Relaxed structures from a DFT study of gaseous SnFBr2; name: dibromofluorotin

They can include metastable forms and fragments. An ion may have rearranged or come apart. Learned potentials proposed many of the starting structures.

The neutral form of SnFBr2 (2 Br, 1 F and 1 Sn atoms, doublet), relaxed in ωB97X-D3(BJ):
4
pbc="F F F"
Sn -0.255 -0.586 0.006
F -1.446 0.47 1.079
Br -0.232 0.511 -2.192
Br 1.933 -0.395 1.107

The cation of SnFBr2 (2 Br, 1 F and 1 Sn atoms, charge +1, singlet), relaxed in ωB97X-D3(BJ):
4
pbc="F F F"
Sn -0.021 0.006 0.013
F -1.534 0.258 1.069
Br -0.347 0.35 -2.283
Br 1.902 -0.614 1.201

The anion of SnFBr2 (2 Br, 1 F and 1 Sn atoms, charge -1, singlet), relaxed in ωB97X-D3(BJ):
4
pbc="F F F"
Sn -0.46 -0.812 0.066
F -1.331 0.681 1.045
Br -0.131 0.511 -2.162
Br 1.921 -0.379 1.052
